Relaxed point defects in CdZnSn2As4 (I-4)

Each is one defect in a periodic cell, named by the atoms that it adds and removes. Nearby atoms may have rearranged, and its site needn't be the most stable one. Unless it was free, the lattice is the bulk crystal's, which may come from another functional.

Cd in place of one Sn atom (As24Cd7Sn11Zn6, charge -2), relaxed in r2SCAN+rVV10:
48
Lattice="2.9841 -8.9522 -5.9371 2.9841 8.9522 -5.9371 8.9522 -2.9841 5.9371" pbc="T T T"
Zn 6.013 -2.999 -8.851
Zn 5.941 2.98 -8.856
As 7.391 -4.433 -7.489
As 4.556 -1.563 -7.506
As 10.514 -1.554 -7.486
As 7.379 1.542 -7.448
As 4.539 4.434 -7.442
Cd 8.889 -2.989 -5.953
Sn 5.973 -5.902 -5.947
Cd 2.99 -2.985 -5.94
Sn 5.899 0.011 -5.906
Sn 11.931 0.004 -5.937
Cd 2.983 2.926 -5.919
As 7.506 -7.394 -4.426
As 4.385 -4.56 -4.357
As 10.404 -4.56 -4.444
As 7.509 -1.398 -4.39
As 13.487 -1.423 -4.39
As 4.413 1.418 -4.38
As 10.367 1.405 -4.392
As 7.519 4.558 -4.374
As 4.43 7.379 -4.39
Sn 5.961 -8.939 -2.963
Zn 8.958 -5.968 -3.025
Sn 5.954 -2.963 -2.969
Sn 11.933 -3.017 -2.978
Zn 2.981 0.01 -3.037
Cd 5.975 2.97 -2.962
Sn 11.917 2.966 -2.952
Zn 8.938 -0.009 -2.918
As 10.37 -7.401 -1.565
As 7.541 -4.542 -1.585
As 10.377 -1.463 -1.571
As 4.39 -1.4 -1.561
As 7.56 1.426 -1.564
As 1.585 1.435 -1.541
As 10.358 4.526 -1.538
Cd 5.957 -5.91 0.018
Sn 3.051 -2.982 0.027
Sn 8.942 -2.989 -0.008
Cd 0.01 -0.01 -0.007
Cd 6.027 0.007 -0.027
Sn 8.96 2.906 -0.016
As 10.473 -4.425 1.543
As 7.422 -1.565 1.567
As 10.554 1.575 1.56
Zn 5.959 -2.997 2.935
Sn 8.991 0.008 2.966

Cd in place of one Sn atom (As24Cd7Sn11Zn6, charge -1, atomic moments summing to 0.6 μB), relaxed in r2SCAN+rVV10:
48
Lattice="2.9841 -8.9522 -5.9371 2.9841 8.9522 -5.9371 8.9522 -2.9841 5.9371" pbc="T T T"
Zn 6.012 -3.001 -8.864
Sn 8.945 0.011 -8.897
Zn 5.948 2.981 -8.858
As 7.399 -4.42 -7.47
As 4.547 -1.576 -7.504
As 10.513 -1.56 -7.483
As 7.386 1.55 -7.447
As 4.537 4.43 -7.445
Sn 5.971 -5.911 -5.95
Cd 2.985 -2.989 -5.932
Cd 8.905 -2.983 -5.938
Sn 5.902 0.012 -5.934
Cd 2.994 2.932 -5.914
As 7.504 -7.394 -4.416
As 4.385 -4.563 -4.358
As 10.403 -4.565 -4.43
As 7.495 -1.394 -4.39
As 13.491 -1.418 -4.387
As 4.416 1.399 -4.368
As 10.371 1.406 -4.396
As 7.516 4.565 -4.363
As 4.434 7.371 -4.384
Zn 8.956 -5.973 -3.018
Sn 5.95 -2.969 -2.972
Sn 11.936 -3.01 -2.988
Zn 2.973 0.003 -3.033
Cd 5.968 2.979 -2.986
Sn 11.918 2.968 -2.96
Zn 8.934 0 -2.946
As 10.373 -7.397 -1.562
As 7.536 -4.546 -1.584
As 4.395 -1.396 -1.558
As 10.38 -1.442 -1.566
As 7.542 1.416 -1.553
As 1.581 1.427 -1.54
As 10.367 4.532 -1.537
Sn 8.952 -8.952 -0.012
Cd 5.957 -5.906 0.022
Sn 3.049 -2.984 0.01
Sn 8.943 -2.986 -0.024
Cd 0.014 -0.01 0.001
Cd 6.019 0 -0.009
Sn 8.962 2.916 -0.029
As 10.471 -4.421 1.541
As 7.428 -1.572 1.571
As 10.551 1.571 1.562
Zn 5.962 -2.993 2.935
Sn 8.988 0.006 2.968

Zn in place of one As atom (As23Cd6Sn12Zn7, charge -1), relaxed in r2SCAN+rVV10:
48
Lattice="2.9841 -8.9522 -5.9371 2.9841 8.9522 -5.9371 8.9522 -2.9841 5.9371" pbc="T T T"
Cd 5.977 -0.04 -11.797
Zn 5.942 -2.971 -8.902
Sn 8.865 0.08 -8.864
As 7.383 -4.425 -7.491
As 10.504 -1.54 -7.504
Zn 7.386 1.698 -7.489
As 4.492 4.426 -7.476
As 4.535 -1.573 -7.44
Sn 6.005 0.1 -6.004
Sn 6.033 -6.03 -5.949
Cd 8.954 -2.972 -5.944
Sn 11.939 -0.034 -5.943
Cd 3.016 2.929 -5.879
Sn 5.964 5.932 -5.918
As 4.505 -4.532 -4.452
As 10.312 1.425 -4.507
As 7.572 -7.478 -4.442
As 10.391 -4.543 -4.395
As 7.482 -1.415 -4.43
As 4.461 7.341 -4.376
As 13.549 -1.387 -4.31
As 4.385 1.329 -4.334
As 7.5 4.565 -4.316
Zn 8.945 -6.014 -3.028
Zn 2.978 -5.706 -3.017
Sn 6.017 -2.984 -2.966
Zn 8.955 -0.03 -3.036
Sn 5.934 2.947 -2.968
Sn 11.851 2.967 -3.002
Sn 11.967 -3.004 -2.947
Zn 2.935 -0.041 -2.92
Zn 8.967 5.989 -2.926
As 10.361 -7.432 -1.563
As 7.606 -4.543 -1.56
As 10.407 -1.407 -1.572
As 7.566 1.417 -1.59
As 4.4 -1.488 -1.546
As 1.533 1.408 -1.516
As 10.366 4.543 -1.515
Cd 5.889 -5.812 -0.071
Cd 6.023 -0.048 -0.061
Cd 11.905 -5.995 -0.019
Sn 9.003 -2.977 -0.019
Sn 8.937 2.971 -0.002
As 7.423 -1.6 1.536
As 10.504 1.555 1.538
As 10.49 -4.448 1.556
Sn 8.961 -0.019 2.966

Zn in place of one As atom (As23Cd6Sn12Zn7, charge -3), loosely relaxed in r2SCAN+rVV10:
48
Lattice="2.9841 -8.9522 -5.9371 2.9841 8.9522 -5.9371 8.9522 -2.9841 5.9371" pbc="T T T"
Cd 5.961 -0.041 -11.744
Zn 5.939 -2.97 -8.908
Sn 8.882 0.086 -8.782
Zn 7.076 1.483 -7.742
As 10.517 -1.594 -7.608
As 7.373 -4.433 -7.489
As 4.478 4.499 -7.512
As 4.512 -1.606 -7.411
Cd 8.682 2.8 -6.273
Cd 8.982 -2.964 -5.976
Sn 6.023 0.06 -5.965
Sn 5.977 -6.006 -5.929
Sn 11.907 -0.177 -5.897
Cd 3.05 2.94 -5.936
Sn 5.951 5.912 -5.897
As 10.294 1.465 -4.573
As 4.447 -4.45 -4.494
As 7.569 4.408 -4.468
As 7.532 -7.444 -4.422
As 10.415 -4.519 -4.369
As 7.51 -1.429 -4.396
As 4.385 1.336 -4.339
As 4.485 7.353 -4.349
As 13.666 -1.333 -4.221
Zn 9.005 0.022 -3.063
Zn 8.935 -5.98 -3.011
Sn 6.016 -2.999 -2.979
Sn 5.949 2.962 -2.99
Sn 11.793 2.988 -2.991
Zn 8.906 5.877 -3.019
Zn 3.103 -5.665 -2.881
Sn 12.045 -2.973 -2.944
Zn 2.93 -0.04 -2.93
As 10.266 -7.494 -1.564
As 10.407 -1.413 -1.593
As 7.556 1.414 -1.582
As 7.514 -4.601 -1.529
As 4.391 -1.496 -1.548
As 1.511 1.399 -1.511
As 10.332 4.585 -1.481
Cd 11.788 -5.993 -0.069
Sn 8.967 -2.992 -0.061
Cd 5.979 -0.026 -0.046
Sn 8.932 2.975 0.013
As 7.395 -1.62 1.514
As 10.499 1.526 1.536
As 10.449 -4.423 1.55
Sn 8.917 -0.029 2.972

Sn in place of one Cd atom (As24Cd5Sn13Zn6, charge +2), relaxed in r2SCAN+rVV10:
48
Lattice="2.9841 -8.9522 -5.9371 2.9841 8.9522 -5.9371 8.9522 -2.9841 5.9371" pbc="T T T"
Zn 5.908 -3.001 -8.893
As 7.365 -4.428 -7.507
As 4.555 -1.556 -7.472
As 10.472 -1.561 -7.511
As 4.559 4.384 -7.492
As 7.371 1.558 -7.443
Sn 5.977 -5.936 -5.889
Cd 8.915 -2.99 -5.947
Sn 5.951 -0.005 -5.903
Cd 2.996 2.96 -5.936
As 7.535 -7.389 -4.408
As 10.357 -4.55 -4.402
As 4.412 -4.53 -4.382
As 7.525 -1.417 -4.392
As 13.473 -1.419 -4.401
As 4.399 1.414 -4.364
As 10.394 1.406 -4.376
As 7.508 4.551 -4.374
As 4.416 7.373 -4.399
Sn 5.962 -8.885 -2.953
Zn 3.044 -5.97 -2.963
Zn 8.924 -5.956 -2.969
Sn 5.985 -2.978 -2.964
Zn 2.987 -0.063 -2.978
Zn 8.961 -0.02 -2.969
Sn 5.962 2.974 -2.958
Sn 11.914 -3.043 -2.948
As 10.357 -7.382 -1.558
As 10.395 -1.431 -1.563
As 1.572 1.438 -1.552
As 7.569 1.448 -1.568
As 10.359 4.516 -1.554
As 7.529 -4.537 -1.546
As 4.429 -1.42 -1.549
Sn 8.912 -8.934 -0.058
Sn 3.025 -3.003 -0.051
Cd 5.98 -5.957 0.018
Cd 11.938 -5.982 -0.009
Sn 8.967 -2.988 -0.024
Cd 5.996 0.019 -0.02
Sn 8.934 2.953 0.061
As 10.512 -4.405 1.519
As 7.405 -1.578 1.51
As 10.512 1.523 1.554
Sn 9.012 -5.99 2.943
Zn 5.952 -2.929 2.938
Sn 8.888 0.004 2.955
Sn 8.945 -2.989 5.926

Sn in place of one Zn atom (As48Cd12Sn25Zn11, charge +2), relaxed in r2SCAN+rVV10:
96
Lattice="-8.9522 -8.9522 -5.9371 8.9522 -8.9522 -5.9371 5.9681 -5.9681 11.8743" pbc="T T T"
Sn 0.002 -14.921 -8.907
As 4.582 -13.487 -7.487
As 1.523 -16.431 -7.376
As -1.525 -13.413 -7.381
Cd 3.049 -14.843 -5.879
Sn 0.048 -11.896 -5.89
Sn 5.987 -11.935 -5.925
As 7.443 -7.491 -4.495
As 1.555 -19.334 -4.392
As 4.422 -16.495 -4.388
As -4.423 -13.351 -4.381
As 1.549 -13.356 -4.358
As 7.523 -13.366 -4.389
As -1.559 -10.518 -4.379
As 4.404 -10.525 -4.404
As -4.394 -7.385 -4.389
As 1.54 -7.392 -4.395
Zn 2.965 -17.892 -2.984
Sn 5.966 -14.92 -2.964
Zn -2.98 -11.951 -2.965
Zn 8.948 -11.956 -2.969
Zn 2.982 -11.923 -2.953
Sn -5.92 -9.004 -3.023
Sn 0.001 -8.951 -2.96
Zn -2.956 -5.971 -2.972
Zn 2.955 -5.98 -2.971
Sn -0.005 -14.922 -2.939
Sn 5.912 -8.997 -2.915
As 4.395 -19.335 -1.582
As 7.548 -16.469 -1.553
As 1.558 -4.543 -1.552
As 1.57 -16.475 -1.538
As -1.571 -13.369 -1.533
As 4.403 -13.363 -1.55
As -4.391 -10.515 -1.537
As 1.56 -10.505 -1.54
As 7.533 -10.524 -1.548
As -1.563 -7.4 -1.542
As 4.369 -7.404 -1.542
Cd 5.896 -17.842 -0.066
Sn 2.938 -20.834 -0.047
Sn 2.975 -14.901 -0.012
Sn 8.947 -14.913 -0.001
Cd 0.001 -11.939 0.003
Cd 5.957 -11.946 0.012
Sn 2.964 -8.965 0.015
Sn 8.895 -8.994 0.048
Sn -2.977 -8.948 -0.004
Cd 0.005 -5.973 0.001
Sn 2.984 -3.01 -0.013
Cd 5.906 -6.044 0.061
As 7.478 -19.366 1.442
As -1.435 -16.343 1.545
As 4.533 -16.313 1.544
As 10.515 -16.33 1.536
As 1.427 -13.506 1.549
As 7.398 -13.507 1.549
As -1.427 -10.365 1.54
As 4.532 -10.374 1.545
As 1.433 -1.595 1.548
As 1.428 -7.533 1.553
As 7.394 -7.541 1.585
Sn 2.934 -17.855 2.91
Sn -2.985 -11.934 2.935
Sn 9.004 -17.854 3.023
Zn 0.002 -14.936 2.953
Zn 5.959 -14.901 2.971
Zn 11.942 -14.912 2.966
Sn 2.983 -11.94 2.959
Sn 8.94 -11.936 2.969
Zn 0.001 -8.954 2.963
Zn 5.945 -8.97 2.984
Sn 2.979 -5.975 2.975
As 1.411 -16.346 4.406
As 7.38 -16.333 4.391
As -1.416 -13.486 4.357
As 4.547 -13.48 4.392
As 10.515 -13.492 4.385
As 1.424 -10.377 4.387
As 7.381 -10.388 4.393
As 4.547 -7.521 4.394
As 1.416 -4.418 4.392
Cd -2.908 -14.983 5.872
Cd 3.005 -14.923 5.928
Cd 8.951 -14.902 5.943
Sn 0.044 -11.988 5.886
Sn 5.966 -11.937 5.935
Cd 2.993 -8.958 5.938
Cd 8.939 -8.947 5.926
Sn 5.965 -5.977 5.937
Cd 2.981 -2.994 5.93
As 4.419 -10.519 7.479
As 10.357 -10.526 7.489
As 4.414 -4.555 7.477
Sn 5.968 -8.955 8.897
As 4.394 -7.405 10.32

Zn in place of one Sn atom (As48Cd12Sn23Zn13, charge -2), relaxed in r2SCAN+rVV10:
96
Lattice="-8.9522 -8.9522 -5.9371 8.9522 -8.9522 -5.9371 5.9681 -5.9681 11.8743" pbc="T T T"
As -1.422 -16.336 -10.316
Zn 0.007 -14.925 -8.869
As 4.551 -13.5 -7.47
As 1.423 -16.349 -7.436
As -1.415 -13.497 -7.445
Cd 2.939 -14.846 -5.863
Sn 0.056 -11.99 -5.884
Sn -5.95 -11.943 -5.928
Sn 5.967 -11.937 -5.932
Cd -2.97 -8.962 -5.934
Cd 2.985 -8.963 -5.933
Cd -8.945 -8.948 -5.934
As 1.554 -19.314 -4.396
As 4.399 -16.492 -4.382
As -4.388 -13.351 -4.384
As 7.521 -13.357 -4.382
As -1.545 -10.535 -4.394
As 4.417 -10.525 -4.374
As -4.417 -7.394 -4.387
As 1.552 -7.387 -4.382
As -1.454 -16.419 -4.279
As 1.454 -13.432 -4.277
Zn 0 -14.931 -2.967
Sn 5.949 -14.92 -2.963
Zn 2.952 -11.997 -3.02
Zn 8.952 -11.926 -2.961
Sn 0.003 -8.974 -2.968
Sn 5.973 -8.955 -2.96
Zn -2.98 -5.969 -2.967
Zn 2.993 -5.963 -2.964
Zn 2.939 -17.881 -2.912
Zn -2.93 -11.967 -2.908
Sn -5.977 -8.94 -2.936
As 1.497 -16.38 -1.658
As -1.487 -13.471 -1.657
As 4.404 -19.34 -1.547
As 7.538 -16.474 -1.548
As 4.39 -13.377 -1.53
As -4.388 -10.501 -1.546
As 1.575 -10.528 -1.55
As 7.55 -10.493 -1.533
As -1.561 -7.408 -1.544
As 4.412 -7.391 -1.535
As 1.568 -4.524 -1.547
Cd 0.081 -17.858 -0.067
Sn -2.935 -14.864 -0.053
Cd -0.065 -11.991 -0.069
Sn 2.991 -20.887 0.01
Cd 5.965 -17.904 0.01
Sn 2.939 -14.987 -0.05
Sn 8.954 -14.921 0
Cd -5.959 -11.93 0.008
Cd 5.964 -11.934 -0.008
Sn 2.983 -8.963 -0.013
Sn -2.987 -8.948 0.016
Cd 0.004 -5.966 0
Sn 8.901 -8.909 0.057
Cd 6.022 -6.043 0.07
As -1.425 -16.345 1.507
As 4.53 -16.329 1.547
As 1.426 -13.515 1.513
As -1.416 -10.383 1.537
As 1.444 -7.534 1.547
As 7.402 -19.474 1.559
As 10.509 -16.341 1.551
As 7.409 -13.497 1.551
As 4.537 -10.366 1.553
As 1.444 -1.563 1.552
Zn 0.005 -14.937 2.945
Sn 2.976 -11.957 2.938
Zn 6.006 -8.911 2.914
Sn 3.011 -17.919 2.979
Sn 8.955 -17.903 2.984
Zn 5.977 -14.928 2.965
Zn 11.941 -14.908 2.971
Sn -2.981 -11.938 2.965
Sn 8.962 -11.919 2.97
Zn 0.007 -8.96 2.963
Sn 3.01 -5.971 2.969
As 1.424 -16.358 4.387
As 7.376 -16.364 4.404
As -1.405 -13.497 4.385
As 4.555 -13.488 4.387
As 10.518 -13.484 4.403
As 1.427 -10.397 4.39
As 7.39 -10.368 4.391
As 4.573 -7.52 4.396
As 1.426 -4.42 4.39
Sn -0.001 -11.938 5.939
Sn 5.982 -11.934 5.927
Cd 2.998 -8.947 5.926
As 4.425 -10.521 7.484
As 10.384 -10.509 7.484
As 4.431 -4.562 7.479
Sn 5.981 -8.934 8.887
As 4.403 -7.401 10.331
